Relaxed structures: I4/mmm In(110) on C2/m Nb2Se(001)

9 cells of In(110) on 4 of Nb2Se(001), with [3-31] along [1-10]; the film is strained by +0.2% and −3.6% in the plane and +4.0% along its normal. The learned potential PET-MAD placed the film on the substrate, for up to three pairs of terminations. DFT then relaxed up to 6 Å on each side of the interface, with the rest of the substrate held and the rest of the film rigid, and the same atoms of each slab alone.

The interface (In45Nb64Se32), relaxed in r2SCAN+rVV10:
141
Lattice="1.7132 6.9977 0 -13.7055 0 0 0 0 43.2" pbc="T T F"
Se -10.283 1.234 7.403
Se -6.857 1.234 7.403
Se -3.431 1.234 7.403
Se -0.004 1.234 7.403
Nb -11.997 3.225 7.623
Nb -8.57 3.225 7.623
Nb -5.144 3.225 7.623
Nb -1.717 3.225 7.623
Se -10.283 5.236 7.795
Se -6.856 5.236 7.795
Se -3.43 5.236 7.795
Se -0.004 5.236 7.795
Nb -11.994 0.485 9.445
Nb -8.568 0.485 9.445
Nb -5.142 0.485 9.445
Nb -1.715 0.485 9.445
Nb -10.283 2.92 9.665
Nb -6.856 2.92 9.665
Nb -3.43 2.92 9.665
Nb -0.004 2.92 9.665
Nb -11.997 5.219 9.854
Nb -8.57 5.219 9.854
Nb -5.144 5.219 9.854
Nb -1.717 5.219 9.854
Nb -10.279 0.61 11.771
Nb -6.853 0.61 11.771
Nb -3.426 0.61 11.771
Nb 0 0.61 11.771
Nb -11.992 2.841 11.963
Nb -8.566 2.841 11.963
Nb -5.14 2.841 11.963
Nb -1.713 2.841 11.963
Nb -10.279 5.236 12.176
Nb -6.853 5.236 12.176
Nb -3.426 5.236 12.176
Nb 0 5.236 12.176
Se -11.992 0.57 13.761
Se -8.566 0.57 13.761
Se -5.14 0.57 13.761
Se -1.713 0.57 13.761
Se -11.992 4.571 14.166
Se -8.566 4.571 14.166
Se -5.14 4.571 14.166
Se -1.713 4.571 14.166
Nb -10.279 2.57 14.326
Nb -6.853 2.57 14.326
Nb -3.426 2.57 14.326
Nb 0 2.57 14.326
Nb -11.992 3.608 16.613
Nb -8.566 3.608 16.613
Nb -5.14 3.608 16.613
Nb -1.713 3.608 16.613
Se -10.279 1.607 16.773
Se -6.853 1.607 16.773
Se -3.426 1.607 16.773
Se 0 1.607 16.773
Se -10.279 5.608 17.178
Se -6.853 5.608 17.178
Se -3.426 5.608 17.178
Se 0 5.608 17.178
Nb -11.992 0.942 18.763
Nb -8.566 0.942 18.763
Nb -5.14 0.942 18.763
Nb -1.713 0.942 18.763
Nb -10.279 3.337 18.976
Nb -6.853 3.337 18.976
Nb -3.426 3.337 18.976
Nb 0 3.337 18.976
Nb -11.992 5.57 19.16
Nb -8.564 5.565 19.158
Nb -5.141 5.566 19.168
Nb -1.712 5.563 19.167
Nb -10.274 1.017 21.068
Nb -6.843 1.025 21.076
Nb -3.42 1.031 21.08
Nb 0.002 1.024 21.076
Nb -11.983 3.259 21.256
Nb -8.559 3.259 21.265
Nb -5.12 3.255 21.285
Nb -1.72 3.261 21.289
Nb -10.272 5.67 21.449
Nb -6.845 5.661 21.443
Nb 0.008 5.675 21.437
Nb -3.416 5.657 21.465
Se -11.979 0.975 23.062
Se -8.569 0.968 23.054
Se -5.118 1.031 23.063
Se -1.717 1.005 23.056
Se -5.129 4.974 23.431
Nb -10.276 2.975 23.523
Nb 0.063 2.992 23.486
Se -11.981 5.017 23.454
Se -8.56 5.009 23.452
Se -1.679 4.98 23.457
Nb -6.922 2.958 23.571
Nb -3.406 2.972 23.798
In -7.025 0.431 25.878
In -10.142 0.132 26.125
In -3.764 0.829 26.057
In -1.173 2.427 26.061
In -11.888 3.003 26.068
In -8.777 3.278 26.102
In -5.649 3.325 26.121
In -3.089 4.932 26.207
In -11.47 6.58 26.199
In -5.876 5.622 28.303
In -1.562 0.401 28.412
In -12.232 4.574 28.606
In -8.987 5.065 28.567
In -11.831 1.194 28.732
In -8.492 1.721 28.739
In -1.692 3.563 28.776
In -2.812 6.485 28.802
In -5.153 2.55 28.91
In -6.401 0.648 31.14
In -3.165 1.426 31.14
In 0.071 2.203 31.14
In -10.399 2.981 31.14
In -7.163 3.758 31.14
In -3.927 4.536 31.14
In -0.691 5.313 31.14
In -11.16 6.091 31.14
In -7.924 6.868 31.14
In -1.166 0.252 33.53
In -11.636 1.029 33.53
In -8.4 1.807 33.53
In -5.164 2.584 33.53
In -1.928 3.362 33.53
In -12.397 4.139 33.53
In -9.161 4.917 33.53
In -5.925 5.694 33.53
In -2.689 6.472 33.53
In -6.401 0.646 35.934
In -3.165 1.423 35.934
In 0.071 2.201 35.934
In -10.398 2.978 35.934
In -7.162 3.756 35.934
In -3.926 4.534 35.934
In -0.69 5.311 35.934
In -11.159 6.088 35.934
In -7.923 6.866 35.934

The strained slab of I4/mmm In(110) alone (In45), relaxed in r2SCAN+rVV10:
45
Lattice="1.7132 6.9977 0 -13.7055 0 0 0 0 23.04" pbc="T T F"
In -6.398 0.643 6.562
In -3.164 1.419 6.558
In 0.079 2.201 6.558
In -10.39 2.979 6.559
In -7.154 3.755 6.56
In -3.92 4.531 6.56
In -0.682 5.309 6.557
In -11.154 6.089 6.556
In -7.919 6.865 6.56
In -1.159 0.265 9.016
In -11.629 1.043 9.019
In -8.393 1.82 9.021
In -5.155 2.595 9.021
In -1.918 3.372 9.016
In -12.386 4.155 9.02
In -9.152 4.932 9.018
In -5.916 5.707 9.02
In -2.679 6.481 9.02
In -6.39 0.703 11.524
In -3.154 1.481 11.524
In 0.082 2.258 11.524
In -10.387 3.036 11.524
In -7.151 3.813 11.524
In -3.915 4.591 11.524
In -0.679 5.369 11.524
In -11.149 6.146 11.524
In -7.912 6.923 11.524
In -1.154 0.307 13.913
In -11.624 1.085 13.913
In -8.388 1.862 13.913
In -5.152 2.639 13.913
In -1.916 3.417 13.913
In -12.385 4.195 13.913
In -9.149 4.972 13.913
In -5.913 5.75 13.913
In -2.677 6.527 13.913
In -6.389 0.701 16.317
In -3.153 1.479 16.317
In 0.083 2.256 16.317
In -10.386 3.034 16.317
In -7.15 3.811 16.317
In -3.914 4.589 16.317
In -0.678 5.366 16.317
In -11.148 6.144 16.317
In -7.912 6.921 16.317
